Relaxed structures: LaFI2

In LaFI2, every I atom was replaced by Cl or Br. Each began in the structure of LaFI2, and the atoms and the lattice relaxed within its symmetry.

LaFI2 (P63/mmc), relaxed in rVV10 (our DFT code):
{"group": "P6_3/mmc", "cell": {"a": 4.317, "c": 15.596}, "sites": [["F", "2c", "1/3", "2/3", 0.25], ["I", "4f", "1/3", "2/3", 0.6055], ["La", "2b", 0, 0, 0.25]]}

LaFI2 (P63/mmc), relaxed in LDA (Quantum ESPRESSO):
{"group": "P6_3/mmc", "cell": {"a": 4.197, "c": 15.215}, "sites": [["F", "2c", "1/3", "2/3", 0.25], ["I", "4f", "1/3", "2/3", 0.6057], ["La", "2b", 0, 0, 0.25]]}

LaFI2 (P63/mmc), relaxed in PBEsol+D3 (SIESTA):
{"group": "P6_3/mmc", "cell": {"a": 4.243, "c": 15.248}, "sites": [["F", "2c", "1/3", "2/3", 0.25], ["I", "4f", "1/3", "2/3", 0.6056], ["La", "2b", 0, 0, 0.25]]}

LaFCl2 (P63/mmc), relaxed in rVV10 (our DFT code):
{"group": "P6_3/mmc", "cell": {"a": 4.199, "c": 12.573}, "sites": [["Cl", "4f", "1/3", "2/3", 0.6073], ["F", "2c", "1/3", "2/3", 0.25], ["La", "2b", 0, 0, 0.25]]}

LaFCl2 (P63/mmc), relaxed in r2SCAN+D3(BJ) (our DFT code):
{"group": "P6_3/mmc", "cell": {"a": 4.164, "c": 12.832}, "sites": [["Cl", "4f", "1/3", "2/3", 0.6115], ["F", "2c", "1/3", "2/3", 0.25], ["La", "2b", 0, 0, 0.25]]}

LaFCl2 (P63/mmc), relaxed in PBEsol+D3 (SIESTA):
{"group": "P6_3/mmc", "cell": {"a": 4.149, "c": 12.127}, "sites": [["Cl", "4f", "1/3", "2/3", 0.6057], ["F", "2c", "1/3", "2/3", 0.25], ["La", "2b", 0, 0, 0.25]]}

LaFBr2 (P63/mmc), relaxed in rVV10 (our DFT code):
{"group": "P6_3/mmc", "cell": {"a": 4.243, "c": 13.839}, "sites": [["Br", "4f", "1/3", "2/3", 0.6062], ["F", "2c", "1/3", "2/3", 0.25], ["La", "2b", 0, 0, 0.25]]}

LaFBr2 (P63/mmc), relaxed in r2SCAN+D3(BJ) (our DFT code):
{"group": "P6_3/mmc", "cell": {"a": 4.208, "c": 14.039}, "sites": [["Br", "4f", "1/3", "2/3", 0.6101], ["F", "2c", "1/3", "2/3", 0.25], ["La", "2b", 0, 0, 0.25]]}

LaFBr2 (P63/mmc), relaxed in LDA (Quantum ESPRESSO):
{"group": "P6_3/mmc", "cell": {"a": 4.133, "c": 13.538}, "sites": [["Br", "4f", "1/3", "2/3", 0.6073], ["F", "2c", "1/3", "2/3", 0.25], ["La", "2b", 0, 0, 0.25]]}

LaFBr2 (P63/mmc), relaxed in PBEsol+D3 (SIESTA):
{"group": "P6_3/mmc", "cell": {"a": 4.178, "c": 13.436}, "sites": [["Br", "4f", "1/3", "2/3", 0.6054], ["F", "2c", "1/3", "2/3", 0.25], ["La", "2b", 0, 0, 0.25]]}

LaFBr2 (P63/mmc), held on the lattice of LaFI2, relaxed in rVV10 (our DFT code):
{"group": "P6_3/mmc", "cell": {"a": 4.317, "c": 15.596}, "sites": [["Br", "4f", "1/3", "2/3", 0.6232], ["F", "2c", "1/3", "2/3", 0.25], ["La", "2b", 0, 0, 0.25]]}

LaFBr2 (P63/mmc), held on the lattice of LaFI2, relaxed in PBEsol+D3 (SIESTA):
{"group": "P6_3/mmc", "cell": {"a": 4.243, "c": 15.25}, "sites": [["Br", "4f", "1/3", "2/3", 0.6231], ["F", "2c", "1/3", "2/3", 0.25], ["La", "2b", 0, 0, 0.25]]}
